Relaxed structures from a DFT study of interstitial O near the interface of amorphous Al2O3 on amorphous InGaZn4O7

They can include metastable forms and reference structures, such as a clean host or a free molecule. Learned potentials proposed many of the starting structures, and made any amorphous part.

A periodic cell (Al52Ga11In11O156Zn44), relaxed in r2SCAN:
274
Lattice="11 0 0 0 11 0 0 0 25.5228" pbc="T T T"
O 2.167 0.324 0.019
Zn 3.554 4.378 0.024
Al 3.615 1.355 0.071
O 5.477 3.81 0.137
Al 10.619 4.57 0.156
O 8.575 7.765 0.182
Zn 0.574 1.387 0.25
Zn 2.299 6.929 0.284
Zn 10.536 7.885 0.447
Zn 5.095 8.665 0.386
Ga 6.675 0.54 0.517
In 7.562 5.841 0.648
O 7.028 9.764 0.575
O 3.209 8.838 0.776
O 3.13 5.671 1.386
O 6.045 7.24 1.429
Zn 8.662 2.371 1.452
O 3.933 1.873 1.737
O 10.452 1.515 1.878
O 10.23 4.333 1.898
O 7.664 4.055 2.046
O 6.902 1.399 2.131
O 0.689 4.124 2.144
O 0.894 7.562 2.11
In 7.772 8.478 2.12
In 5.676 3.203 2.276
Zn 4.55 6.537 2.415
Zn 1.595 5.79 2.638
O 8.697 6.633 2.622
Zn 2.392 8.861 2.616
Zn 10.771 10.826 2.758
O 9.58 9.342 2.965
Ga 3.103 0.904 3.093
O 1.718 10.638 3.06
Zn 0.389 2.531 3.372
O 4.85 4.875 3.366
Zn 10.48 7.63 3.532
O 3.826 7.91 3.641
In 8.855 4.82 3.679
O 6.997 9.61 3.66
O 4.471 10.955 3.842
Zn 6.362 0.647 3.868
O 2.238 2.298 3.996
O 5.526 2.515 4.4
Zn 5.31 8.967 4.449
O 2.027 5.475 4.519
Ga 8.693 10.024 4.602
O 10.203 3.381 4.698
In 3.453 3.808 4.736
O 10.336 0.188 4.776
Zn 5.721 5.752 4.881
O 0.939 8.35 4.863
O 9.953 6.284 5.061
Zn 2.648 7.325 5.119
Zn 1.054 10.299 5.209
O 7.549 5.014 5.331
O 7.724 0.444 5.376
O 6.366 7.39 5.573
Zn 4.327 0.496 5.725
In 0.397 4.828 5.744
O 8.946 8.648 5.804
Zn 9.452 1.556 5.943
Ga 8.136 6.881 5.933
O 4.67 4.647 6.149
O 2.475 0.201 6.208
In 6.47 3.232 6.212
O 5.132 9.758 6.219
In 10.767 7.938 6.615
O 1.847 3.575 6.666
O 3.297 7.745 6.873
Zn 6.697 10.798 6.927
O 5.43 1.454 7.05
Zn 1.564 1.641 7.003
O 8.233 2.473 7.165
Zn 5.378 8.164 7.271
O 0.605 6.157 7.44
O 0.779 9.495 7.475
Zn 2.818 9.597 7.457
O 10.748 1.491 7.589
O 8.766 6.901 7.745
Zn 4.711 5.109 8.03
O 6.279 4.033 8.247
Zn 2.371 6.787 8.24
Zn 9.746 2.877 8.549
Ga 1.999 3.831 8.524
O 6.801 9.619 8.451
Zn 4.271 1.183 8.583
O 5.624 6.76 8.55
Zn 0.074 10.854 8.64
Zn 7.033 2.341 8.805
O 2.6 2.119 8.889
Zn 7.329 5.63 8.863
Zn 10.273 5.728 8.947
O 3.886 10.3 8.937
O 3.129 5.123 9.146
In 8.392 8.51 9.181
O 8.823 4.481 9.346
O 0.421 4.002 9.419
O 9.549 10.157 9.705
O 5.72 1.396 9.942
O 2.379 7.741 9.859
O 8.602 2.051 10.079
Zn 5.728 10.231 10.082
O 10.443 7.165 10.242
O 1.195 10.979 10.254
O 7.549 7.079 10.437
Zn 5.546 7.288 10.406
In 2.873 9.617 10.702
Ga 8.586 0.383 10.833
In 2.168 1.71 10.977
Ga 8.449 3.692 11.105
Ga 1.086 7.28 11.05
Zn 3.477 5.12 11.229
O 6.626 3.917 11.341
O 4.79 8.849 11.258
Ga 5.434 2.487 11.384
Zn 0.429 4.409 11.376
Zn 10.818 10.01 11.412
O 7.205 10.365 11.355
O 3.73 3.199 11.525
Zn 8.998 6.954 11.746
O 3.505 0.327 11.816
O 9.629 4.954 11.84
O 4.951 6.146 11.946
O 1.711 5.786 12.042
O 1.209 8.823 12.045
O 9.798 0.433 12.202
O 0.746 2.674 12.158
O 9.414 8.654 12.649
Zn 6.487 5.315 12.762
O 8.469 2.656 12.874
Zn 4.748 7.847 12.985
Zn 7.757 9.583 13.025
O 5.655 1.634 13.12
Ga 10.2 2.003 13.133
Al 4.141 0.545 13.415
O 8.013 6.239 13.607
Zn 0.023 8.598 13.69
Zn 9.679 5.293 13.793
O 3.017 7.541 13.868
Zn 4.317 3.282 14.028
Al 2.01 6.083 14.012
Ga 7.123 2.437 14.101
Zn 1.591 2.696 14.141
O 6.348 8.325 14.104
O 2.731 4.442 14.216
O 0.227 6.681 14.219
O 3.214 1.675 14.293
O 6.191 4.085 14.32
O 4.238 9.992 14.323
O 0.223 1.261 14.416
O 10.536 3.735 14.38
O 7.217 10.639 14.6
O 1.249 9.636 14.83
Al 2.868 8.93 14.93
Al 7.581 7.319 14.965
Al 5.793 9.766 15.247
Al 0.379 0.009 15.551
O 7.806 1.899 15.749
O 9.049 7.836 15.835
O 9.723 10.43 15.944
Al 8.139 0.192 15.964
Al 5.896 4.781 16.042
O 4.355 5.71 15.999
O 1.828 6.018 15.979
Al 0.191 6.718 16.046
O 4.59 3.261 16.136
Al 10.759 3.779 16.1
Al 2.97 4.445 16.134
O 1.497 3.267 16.25
O 6.844 6.373 16.235
O 5.325 0.168 16.54
O 10.098 5.426 16.566
O 3.195 8.426 16.577
O 6.359 8.905 16.696
O 7.389 4.155 16.965
Al 9.736 8.976 16.96
O 0.905 0.543 17.061
Al 4.831 1.793 17.08
O 0.336 8.2 17.058
O 9.852 2.865 17.23
Al 3.511 6.504 17.395
Al 1.613 2.01 17.523
Al 7.958 2.538 17.513
Al 8.522 5.397 17.502
O 7.737 0.025 17.71
Al 6.416 7.475 17.796
Al 1.928 8.665 17.813
O 3.284 1.547 17.926
O 3.072 4.735 17.923
Al 6.079 10.257 17.966
O 6.158 2.334 18.184
O 5.019 6.575 18.43
O 7.783 6.627 18.562
O 2.422 7.211 18.613
O 9.478 9.44 18.659
O 2.214 10.046 18.824
O 1.086 2.949 18.921
O 8.778 1.912 19.086
Al 10.186 3.09 19.085
O 9.156 4.589 19.06
O 5.991 8.836 19.081
Al 8.938 0.15 19.23
Al 3.326 0.35 19.233
O 5.084 0.137 19.312
Al 2.501 4.195 19.479
Al 5.731 3.105 19.694
O 6.438 4.7 20.022
O 1.123 5.315 20.041
O 3.934 3.108 20.098
Al 8.176 5.641 20.119
Al 5.181 5.942 20.074
O 0.727 8.42 20.135
Al 10.001 8.507 20.052
O 10.678 0.262 20.257
Al 2.014 6.975 20.318
Al 1.184 10.148 20.414
O 9.366 6.983 20.459
O 3.557 5.587 20.627
Al 5.041 8.658 20.571
O 7.754 10.825 20.552
Al 6.1 0.35 20.838
O 2.463 0.412 20.782
O 10.505 3.054 20.93
O 3.306 8.357 20.969
O 5.91 2.073 21.124
O 5.843 7.167 21.191
Al 0.539 4.398 21.398
O 9.493 9.189 21.626
Al 10.739 1.45 21.65
O 5.307 10 21.666
Al 4.28 2.625 21.83
O 2.143 3.789 22.023
O 8.292 5.578 21.977
O 1.818 6.656 22.125
Al 9.011 7.317 22.174
Al 8.406 10.504 22.224
O 0.959 10.049 22.358
O 9.239 1.143 22.52
Al 3.262 5.343 22.497
Al 2.361 0.312 22.57
Al 2.959 8.091 22.738
O 3.968 1.159 22.773
O 4.685 4.082 22.806
O 1.085 1.605 22.884
O 10.731 4.871 22.916
O 6.848 0.333 23.023
O 7.624 7.926 23.03
Al 5.957 7.221 23.093
O 4.187 6.841 23.155
Al 8.895 4.59 23.252
O 10.417 7.512 23.27
O 7.516 3.373 23.35
Al 10.62 9.317 23.388
Al 5.082 10.584 23.4
O 3.259 9.862 23.499
Al 7.914 1.672 23.566
Al 0.792 6.375 23.63
Al 1.635 3.233 23.73
O 8.971 9.957 23.888
Al 6.013 4.203 23.997
O 2.254 5.088 24.078
O 5.752 8.881 24.102
O 6.475 5.875 24.227
O 1.919 7.882 24.21
Al 7.707 8.903 24.559
O 2.962 2.723 24.784
O 0.295 3.122 24.966
O 9.008 4.799 25.006
Al 2.115 9.58 25.025
O 5.056 0.435 25.108
O 0.293 9.53 25.109
O 8.051 1.53 25.297
O 0.341 6.137 25.413

A periodic cell (Al52Ga11In11O156Zn44, charge -1, net moment 1 μB), relaxed in r2SCAN:
274
Lattice="11 0 0 0 11 0 0 0 25.5228" pbc="T T T"
Al 3.644 1.35 0.033
Zn 3.599 4.399 0.025
O 5.556 3.877 0.138
Zn 0.577 1.345 0.212
O 8.552 7.734 0.155
Al 10.739 4.559 0.348
Zn 2.256 7.004 0.424
Zn 5.143 8.644 0.394
Ga 6.674 0.476 0.542
Zn 10.506 7.844 0.496
In 7.599 5.78 0.592
O 7.024 9.703 0.617
O 3.267 8.88 0.783
Zn 8.622 2.337 1.428
O 3.068 5.613 1.411
O 6.056 7.145 1.353
O 3.948 1.885 1.689
O 10.42 1.547 1.809
O 6.882 1.392 2.122
O 7.772 4.035 2.062
O 0.033 4.389 2.091
O 1.019 7.601 2.083
In 7.766 8.338 2.194
In 5.711 3.208 2.268
O 9.215 6.499 2.287
Zn 4.533 6.518 2.384
Zn 1.436 5.658 2.58
Zn 2.478 8.927 2.641
Zn 10.7 10.865 2.726
O 9.566 9.313 2.95
O 1.673 10.686 3
Ga 3.051 0.981 3.05
Zn 0.324 2.763 3.185
O 4.896 4.873 3.318
Zn 10.597 7.659 3.496
O 3.876 7.905 3.636
O 6.963 9.662 3.623
In 8.869 4.914 3.697
O 2.163 2.428 3.839
O 7.558 6.874 3.811
O 4.365 10.983 3.822
Zn 6.276 0.625 3.852
O 5.467 2.511 4.367
O 2.001 5.473 4.459
Zn 5.395 8.865 4.509
Ga 8.656 10.056 4.573
O 10.294 0.201 4.73
O 10.183 3.393 4.697
In 3.474 3.837 4.667
Zn 5.86 5.736 4.8
O 0.966 8.396 4.861
O 10.015 6.338 5.044
Zn 2.662 7.311 5.085
Zn 1.044 10.35 5.072
O 7.691 0.493 5.336
O 7.59 4.878 5.416
Zn 4.259 0.458 5.71
In 0.399 4.828 5.728
Ga 8.085 6.98 5.764
O 6.229 7.356 5.787
O 8.908 8.736 5.836
Zn 9.425 1.603 5.891
O 4.672 4.677 6.089
O 2.393 0.185 6.194
In 6.444 3.218 6.202
O 5.141 9.781 6.202
In 10.735 7.933 6.576
O 1.839 3.569 6.654
O 3.245 7.763 6.866
Zn 6.684 10.853 6.904
O 5.358 1.464 7.015
Zn 1.525 1.65 6.994
O 8.182 2.396 7.202
Zn 5.281 8.227 7.348
O 0.598 6.15 7.43
Zn 2.695 9.591 7.465
O 10.714 1.483 7.574
O 0.718 9.402 7.603
O 8.745 6.914 7.671
Zn 4.695 5.156 7.954
O 6.239 4.043 8.243
Zn 2.335 6.795 8.241
Zn 9.701 2.869 8.526
Ga 1.989 3.829 8.509
O 6.767 9.695 8.462
Zn 4.241 1.16 8.561
O 5.589 6.782 8.578
Zn 0.024 10.857 8.634
Zn 7.324 5.652 8.75
Zn 6.992 2.356 8.815
O 2.576 2.11 8.883
Zn 10.259 5.732 8.912
O 3.846 10.276 8.905
O 3.128 5.116 9.122
In 8.359 8.52 9.057
O 8.801 4.496 9.321
O 0.409 3.992 9.41
O 9.501 10.145 9.712
O 5.68 1.397 9.936
O 2.439 7.694 9.895
O 8.585 2.062 10.089
Zn 5.731 10.253 10.11
O 10.482 7.127 10.247
O 1.176 10.969 10.245
O 7.57 7.124 10.394
Zn 5.57 7.29 10.425
In 2.866 9.61 10.687
Ga 8.572 0.391 10.841
In 2.152 1.702 10.962
Ga 8.437 3.708 11.082
Ga 1.114 7.255 11.057
Zn 3.493 5.125 11.185
O 4.797 8.863 11.263
Ga 5.416 2.485 11.384
O 6.619 3.904 11.361
Zn 0.423 4.408 11.354
Zn 10.794 9.971 11.378
O 7.161 10.454 11.425
O 3.716 3.199 11.524
Zn 9.011 6.968 11.692
O 3.488 0.322 11.817
O 9.62 4.951 11.828
O 4.957 6.145 11.956
O 1.208 8.814 12.035
O 1.724 5.763 12.056
O 9.812 0.422 12.189
O 0.742 2.673 12.158
O 9.417 8.65 12.647
Zn 6.491 5.31 12.772
O 8.479 2.655 12.886
Zn 4.753 7.853 12.982
Zn 7.764 9.582 13.024
O 5.637 1.645 13.135
Ga 10.202 1.987 13.116
Al 4.127 0.542 13.415
O 8.018 6.241 13.605
Zn 0.034 8.596 13.678
Zn 9.684 5.297 13.775
O 3.025 7.539 13.871
Zn 4.325 3.265 14.036
Al 2.022 6.073 14.004
Ga 7.131 2.429 14.104
Zn 1.586 2.708 14.127
O 6.356 8.328 14.106
O 2.749 4.435 14.226
O 0.242 6.685 14.224
O 3.197 1.666 14.3
O 6.206 4.079 14.332
O 4.244 9.993 14.332
O 0.205 1.277 14.432
O 10.566 3.764 14.385
O 7.23 10.64 14.61
O 1.258 9.64 14.823
Al 2.875 8.928 14.933
Al 7.59 7.318 14.963
Al 5.805 9.766 15.25
Al 0.389 0.012 15.549
O 7.816 1.895 15.761
O 9.056 7.836 15.841
Al 8.151 0.187 15.973
Al 5.915 4.78 16.046
O 4.368 5.7 16.002
O 1.845 6.013 15.983
Al 0.212 6.716 16.047
O 9.738 10.428 15.955
O 4.606 3.25 16.145
Al 10.781 3.783 16.104
Al 2.984 4.438 16.134
O 6.844 6.377 16.23
O 1.514 3.26 16.257
O 5.341 0.164 16.552
O 10.126 5.428 16.59
O 3.203 8.424 16.581
O 6.371 8.902 16.698
O 7.413 4.16 16.976
Al 9.753 8.97 16.965
O 0.931 0.532 17.06
Al 4.853 1.788 17.094
O 0.354 8.198 17.061
O 9.87 2.87 17.236
Al 3.526 6.494 17.397
Al 1.638 2 17.524
Al 7.98 2.538 17.516
Al 8.561 5.381 17.529
O 7.756 0.011 17.72
Al 6.439 7.461 17.791
Al 1.945 8.66 17.824
O 3.305 1.534 17.937
O 3.087 4.729 17.924
Al 6.096 10.249 17.975
O 6.185 2.332 18.193
O 5.041 6.558 18.427
O 7.8 6.606 18.569
O 2.441 7.203 18.621
O 9.503 9.431 18.668
O 2.239 10.038 18.84
O 1.112 2.938 18.923
O 8.803 1.901 19.088
Al 10.215 3.076 19.096
O 9.189 4.578 19.084
O 6.008 8.822 19.077
Al 8.959 0.139 19.237
O 5.11 0.132 19.33
Al 3.351 0.344 19.253
Al 2.532 4.186 19.482
Al 5.763 3.09 19.711
O 6.476 4.685 20.043
O 3.964 3.097 20.088
O 1.155 5.298 20.062
Al 8.207 5.623 20.149
Al 5.215 5.927 20.069
O 0.752 8.409 20.148
Al 10.024 8.504 20.066
O 10.701 0.251 20.262
Al 2.047 6.964 20.332
Al 1.206 10.139 20.431
O 9.363 6.99 20.464
O 3.592 5.575 20.624
Al 5.066 8.639 20.569
O 7.782 10.802 20.558
O 2.475 0.411 20.797
Al 6.131 0.339 20.871
O 10.543 3.029 20.937
O 3.336 8.335 20.976
O 5.927 2.064 21.139
O 5.886 7.15 21.177
Al 0.592 4.359 21.413
O 9.546 9.182 21.646
Al 10.766 1.428 21.667
O 5.326 9.975 21.665
Al 4.272 2.622 21.834
O 2.215 3.752 22.017
O 8.403 5.535 22.017
O 1.863 6.644 22.139
Al 9.059 7.288 22.193
Al 8.432 10.472 22.233
O 0.973 10.057 22.378
O 9.263 1.117 22.53
Al 3.312 5.332 22.499
Al 2.376 0.308 22.593
O 3.991 1.139 22.767
O 4.738 4.076 22.788
Al 3.005 8.065 22.757
O 1.099 1.613 22.912
O 10.818 4.812 22.949
O 6.864 0.315 22.991
O 7.66 7.939 22.999
O 4.245 6.821 23.147
Al 6.007 7.212 23.073
Al 8.996 4.554 23.324
O 10.468 7.482 23.275
O 7.584 3.356 23.378
Al 10.643 9.294 23.409
Al 5.099 10.556 23.396
O 3.288 9.838 23.488
Al 7.93 1.641 23.567
Al 0.858 6.353 23.669
Al 1.679 3.254 23.755
O 8.987 9.94 23.907
Al 6.066 4.193 23.97
O 2.303 5.076 24.067
O 5.787 8.865 24.092
O 6.575 5.853 24.157
O 1.984 7.854 24.241
Al 7.714 8.885 24.57
O 3.065 2.738 24.733
Al 2.146 9.562 25.023
O 5.08 0.41 25.09
O 0.419 3.143 25.061
O 9.123 4.687 25.107
O 0.32 9.495 25.122
O 8.037 1.463 25.291
O 0.373 6.137 25.424
O 2.189 0.329 25.467

A periodic cell (Al52Ga11In11O156Zn44, charge -2), relaxed in r2SCAN:
274
Lattice="11 0 0 0 11 0 0 0 25.5228" pbc="T T T"
Al 3.619 1.392 0.029
Zn 0.622 1.397 0.142
O 5.368 3.62 0.062
Zn 3.414 4.348 0.097
O 8.565 7.812 0.172
Zn 2.192 6.976 0.377
Zn 10.518 7.826 0.435
Zn 5.119 8.723 0.443
Ga 6.654 0.594 0.521
Al 10.684 4.46 0.512
In 7.57 5.893 0.599
O 7.056 9.826 0.587
O 3.241 8.915 0.766
Zn 8.811 2.208 1.339
O 3.343 5.823 1.275
O 6.114 7.385 1.483
O 3.92 1.855 1.72
O 1.087 4.165 1.712
O 10.615 1.376 1.789
O 9.61 3.837 1.886
O 6.966 1.532 2.086
O 1.064 7.544 2.128
In 7.869 8.515 2.132
O 7.064 4.721 2.246
In 5.588 3.273 2.265
Zn 4.7 6.53 2.436
Zn 1.773 5.669 2.588
O 8.998 6.715 2.595
Zn 2.508 8.866 2.61
Zn 10.854 10.831 2.802
Zn 0.345 2.897 2.99
O 9.649 9.362 3.03
Ga 3.109 0.967 3.129
O 1.808 10.615 3.112
O 4.597 4.864 3.445
In 8.763 4.825 3.537
Zn 10.596 7.612 3.482
O 3.906 7.921 3.669
O 7.067 9.662 3.662
Zn 6.434 0.725 3.84
O 4.521 0.024 3.853
O 2.183 2.317 4.024
O 5.651 2.542 4.37
Zn 5.391 8.985 4.415
O 1.947 5.519 4.551
O 10.224 3.406 4.658
Ga 8.76 10.042 4.65
O 10.391 0.168 4.841
In 3.328 3.837 4.82
Zn 5.727 5.673 4.82
O 0.974 8.382 4.877
Zn 2.668 7.327 5.084
Zn 1.159 10.331 5.1
O 9.928 6.375 5.154
O 7.574 5.002 5.304
O 7.779 0.491 5.372
O 6.376 7.339 5.521
Zn 4.365 0.459 5.737
In 0.314 4.846 5.736
Zn 9.508 1.649 5.858
Ga 8.155 6.868 5.92
O 8.897 8.717 5.947
In 6.502 3.236 6.188
O 4.672 4.608 6.175
O 5.212 9.737 6.214
O 2.499 0.172 6.252
In 10.783 7.967 6.578
O 1.813 3.592 6.675
Zn 1.539 1.656 6.892
O 3.292 7.735 6.871
Zn 6.763 10.797 6.902
O 5.459 1.45 7.053
O 8.272 2.494 7.162
Zn 5.333 8.087 7.175
O 0.594 6.161 7.459
Zn 2.792 9.574 7.491
O 10.774 1.491 7.601
O 0.805 9.375 7.658
O 8.704 6.85 7.771
Zn 4.721 5.098 8.033
Zn 2.343 6.795 8.245
O 6.3 4.033 8.258
Zn 9.748 2.87 8.543
Ga 1.996 3.819 8.524
O 5.619 6.775 8.539
O 6.857 9.741 8.505
Zn 4.272 1.175 8.556
Zn 0.082 10.856 8.632
Zn 7.034 2.317 8.771
Zn 7.342 5.631 8.838
O 2.627 2.129 8.912
Zn 10.276 5.73 8.934
O 3.893 10.295 8.943
O 3.131 5.114 9.148
In 8.388 8.514 9.103
O 0.43 3.99 9.441
O 8.837 4.479 9.366
O 9.556 10.136 9.727
O 5.71 1.41 9.94
O 2.451 7.694 9.906
O 8.598 2.041 10.082
Zn 5.741 10.256 10.092
O 10.475 7.131 10.269
O 1.206 10.984 10.264
O 7.556 7.116 10.428
Zn 5.553 7.313 10.388
In 2.881 9.618 10.697
Ga 8.584 0.369 10.831
In 2.179 1.717 10.974
Ga 8.451 3.687 11.096
Ga 1.116 7.265 11.061
Zn 3.486 5.13 11.203
O 4.803 8.864 11.271
Ga 5.44 2.485 11.386
O 6.634 3.91 11.367
Zn 0.422 4.411 11.38
Zn 10.824 9.996 11.387
O 7.173 10.437 11.422
O 3.744 3.211 11.576
Zn 9.006 6.96 11.72
O 3.505 0.329 11.828
O 9.621 4.948 11.856
O 4.96 6.153 11.936
O 1.212 8.818 12.045
O 1.72 5.771 12.067
O 9.812 0.422 12.195
O 0.752 2.672 12.17
O 9.403 8.645 12.665
Zn 6.489 5.321 12.762
O 8.478 2.65 12.893
Zn 4.746 7.846 12.98
Zn 7.75 9.579 13.035
O 5.649 1.64 13.14
Ga 10.203 1.986 13.121
Al 4.138 0.546 13.426
O 8.005 6.238 13.623
Zn 0.021 8.599 13.682
Zn 9.672 5.298 13.797
O 3.018 7.537 13.878
Zn 4.31 3.28 14.003
Al 2.009 6.076 14.017
Ga 7.123 2.44 14.11
Zn 1.583 2.699 14.145
O 6.334 8.319 14.12
O 2.735 4.438 14.232
O 0.228 6.689 14.231
O 3.204 1.671 14.304
O 6.189 4.087 14.327
O 4.233 9.994 14.338
O 0.203 1.271 14.434
O 10.556 3.76 14.393
O 7.211 10.626 14.621
O 1.246 9.641 14.823
Al 2.863 8.929 14.935
Al 7.569 7.315 14.978
Al 5.785 9.759 15.268
Al 0.372 0.007 15.553
O 7.797 1.891 15.763
O 9.034 7.837 15.846
Al 8.13 0.184 15.98
Al 5.894 4.777 16.048
O 4.351 5.702 16.01
O 1.825 6.006 15.986
O 9.72 10.429 15.955
O 4.592 3.251 16.142
Al 10.769 3.789 16.112
Al 2.975 4.431 16.14
Al 0.197 6.716 16.055
O 6.832 6.372 16.248
O 1.501 3.256 16.257
O 5.322 0.162 16.56
O 10.101 5.434 16.594
O 3.184 8.429 16.582
O 6.342 8.895 16.716
O 7.392 4.156 16.966
Al 9.732 8.97 16.967
O 0.91 0.533 17.061
Al 4.832 1.788 17.096
O 0.337 8.203 17.055
O 9.85 2.872 17.228
Al 3.508 6.484 17.413
Al 1.62 1.997 17.529
Al 7.957 2.542 17.52
Al 8.522 5.391 17.53
O 7.732 0.001 17.719
Al 6.408 7.464 17.817
Al 1.926 8.663 17.828
O 3.286 1.53 17.936
O 3.067 4.72 17.929
Al 6.07 10.25 17.996
O 6.161 2.337 18.195
O 5.016 6.551 18.444
O 7.775 6.614 18.585
O 2.416 7.202 18.615
O 9.467 9.413 18.665
O 2.217 10.044 18.835
O 1.085 2.938 18.915
O 8.783 1.892 19.072
Al 10.187 3.077 19.084
O 9.139 4.568 19.073
O 5.968 8.82 19.093
Al 8.935 0.13 19.236
O 5.089 0.14 19.341
Al 3.33 0.345 19.264
Al 2.501 4.192 19.496
Al 5.721 3.088 19.714
O 6.433 4.683 20.039
O 1.11 5.313 20.019
O 3.923 3.09 20.089
Al 5.175 5.926 20.096
O 0.717 8.411 20.12
Al 9.987 8.473 20.059
O 10.669 0.248 20.248
Al 8.17 5.61 20.165
Al 2.007 6.964 20.328
Al 1.175 10.134 20.433
O 9.366 6.946 20.48
O 7.742 10.808 20.538
O 3.541 5.571 20.62
Al 5.026 8.636 20.589
O 2.451 0.397 20.802
Al 6.103 0.345 20.907
O 10.504 3.046 20.909
O 3.289 8.333 20.964
O 5.887 2.073 21.145
O 5.842 7.151 21.201
Al 0.53 4.4 21.381
Al 10.727 1.448 21.638
O 9.469 9.16 21.613
O 5.285 9.975 21.675
Al 4.229 2.627 21.842
O 2.134 3.769 21.993
O 8.305 5.548 22.024
O 1.794 6.646 22.127
Al 9.002 7.29 22.203
Al 8.414 10.493 22.207
O 0.936 10.035 22.364
O 9.214 1.141 22.474
Al 3.237 5.33 22.514
Al 2.337 0.308 22.604
Al 2.933 8.065 22.747
O 3.947 1.153 22.783
O 4.665 4.085 22.785
O 1.054 1.601 22.863
O 10.743 4.86 22.889
O 6.831 0.332 22.958
O 4.173 6.831 23.137
Al 5.939 7.207 23.127
O 7.611 7.902 23.059
Al 8.939 4.593 23.346
O 10.412 7.496 23.284
O 7.518 3.386 23.383
Al 10.622 9.294 23.422
Al 5.056 10.556 23.41
Al 7.898 1.678 23.526
O 3.255 9.829 23.467
Al 1.53 3.27 23.733
Al 0.769 6.321 23.682
O 8.968 9.956 23.865
Al 5.969 4.168 24.018
O 2.198 5.071 24.054
O 5.752 8.888 24.123
O 1.914 7.861 24.225
O 6.406 5.852 24.261
Al 7.688 8.937 24.569
O 2.859 2.726 24.773
O 0.15 3.106 24.902
Al 2.123 9.565 25.019
O 5.056 0.442 25.087
O 9.068 4.874 25.063
O 0.292 9.5 25.125
O 8.061 1.467 25.235
O 2.197 0.321 25.41
O 0.307 6.106 25.463
